Relaxed point defects in W3TiZn4O12 (Cm)

Each is one defect in a periodic cell, named by the atoms that it adds and removes. Nearby atoms may have rearranged, and its site needn't be the most stable one. Unless it was free, the lattice is the bulk crystal's, which may come from another functional.

One Ti vacancy (O72Ti5W18Zn24), relaxed in r2SCAN:
119
Lattice="5.0625 -8.759 0.0018 5.0625 8.759 0.0018 -13.3581 0 14.918" pbc="T T T"
O 5.896 -4.339 0.015
O 3.385 -2.872 0.042
O 0.853 -1.429 0.018
O 5.927 -1.413 0.027
O 8.442 0.011 0.015
O 3.347 2.943 0.031
O 5.934 4.457 0.047
O 3.337 -5.818 0.144
O 0.836 1.497 0.05
O 3.405 5.821 0.14
O 3.408 0.057 0.174
O 5.903 1.495 0.287
W 4.325 4.216 1.13
W 4.323 -7.487 1.166
W 4.346 -4.154 1.164
W 6.55 -2.884 1.162
W 4.36 -1.618 1.175
W 1.463 0.012 1.169
W 4.189 1.647 1.215
W 6.636 3.042 1.174
W 4.328 7.504 1.158
O 2.623 -7.149 2.304
O 2.55 -4.453 2.303
O -0.118 -2.936 2.279
O 2.611 -1.296 2.331
O 4.908 0.008 2.336
O 2.609 1.44 2.303
O -0.146 2.958 2.299
O 2.635 4.491 2.266
O 2.615 7.196 2.292
O 5.189 2.778 2.53
O 5.09 -2.9 2.592
O -0.004 0.001 2.586
Zn 6.758 0.021 3.025
Zn 1.674 -2.837 3.073
Zn 1.64 2.998 3.068
Zn -1.624 -2.939 3.836
Zn -1.629 2.835 3.861
Zn 3.471 -0.156 3.956
O -0.76 -4.486 4.823
O 1.738 -5.898 4.908
O -0.765 -1.495 4.913
O 1.716 -0.088 4.896
O -0.742 1.377 4.89
O 4.326 1.406 4.854
O -0.77 4.329 4.877
O 1.724 5.779 4.86
O 1.771 -2.971 5.003
O -3.326 -0.083 4.983
O 1.726 2.884 4.99
O 4.299 -1.604 5.107
W -1.435 -5.927 6.048
W 0.741 -4.611 6.049
W 0.811 4.482 6.044
W -4.086 -1.664 6.135
W 0.796 -1.348 6.1
W -1.391 -0.012 6.069
W 0.836 1.231 6.095
W -4.256 1.573 6.065
W -1.516 5.648 6.143
O -2.518 -4.509 7.009
O 0.267 -3.017 7.147
O -2.546 -1.489 7.087
O -4.907 -0.065 7.108
O 2.589 1.433 7.065
O 0.205 2.904 7.091
O -2.489 4.418 7.075
O 2.536 -1.624 7.172
O -2.564 1.18 7.151
O 0.067 -0.041 7.539
O -5.029 2.858 7.5
O -0.023 5.946 7.471
Zn -6.687 -0.04 8.114
Zn -3.421 5.879 8.726
Zn -2.218 -4.025 8.797
Zn -3.16 0.178 8.76
Zn 0.051 2.988 9.016
Zn -4.895 2.943 9.541
Zn -4.943 -2.736 9.632
Zn 0.197 0.027 9.602
O -3.934 -4.319 9.85
O -3.883 -1.246 9.912
O -6.756 -2.928 10.001
O -6.677 -0.098 9.982
O -3.941 1.434 10.041
O -6.688 3.217 10.035
O -3.925 4.481 9.996
O -3.965 7.219 10.028
O -4.089 -7.104 10.069
O -1.617 -2.821 10.131
O -1.63 0.075 10.128
O -1.544 2.928 10.189
Zn -7.419 1.519 11.015
Ti -7.397 -4.331 11.138
Ti -2.382 -1.436 11.192
Zn -4.976 0.058 11.17
Zn -4.927 5.816 11.219
Ti -7.527 -1.403 11.296
Ti -2.439 1.454 11.309
Ti -7.498 4.289 11.43
Zn -4.867 -5.991 11.582
O -8.166 -2.923 12.18
O -3.16 0.012 12.198
O -3.189 -2.86 12.293
O -5.885 -1.386 12.309
O -3.183 2.97 12.288
O -5.897 -4.456 12.406
O -8.24 -0.068 12.387
O -5.914 1.363 12.387
O -8.223 3.033 12.405
O -5.91 7.245 12.369
O -5.906 4.515 12.455
O -5.995 -7.246 12.552
Zn -5.001 2.897 12.929
Zn -4.984 -2.899 12.998
Zn -10.022 -0.006 13.011
Zn -6.587 0.032 13.638
Zn -6.709 -5.771 13.727
Zn -6.56 5.938 13.714
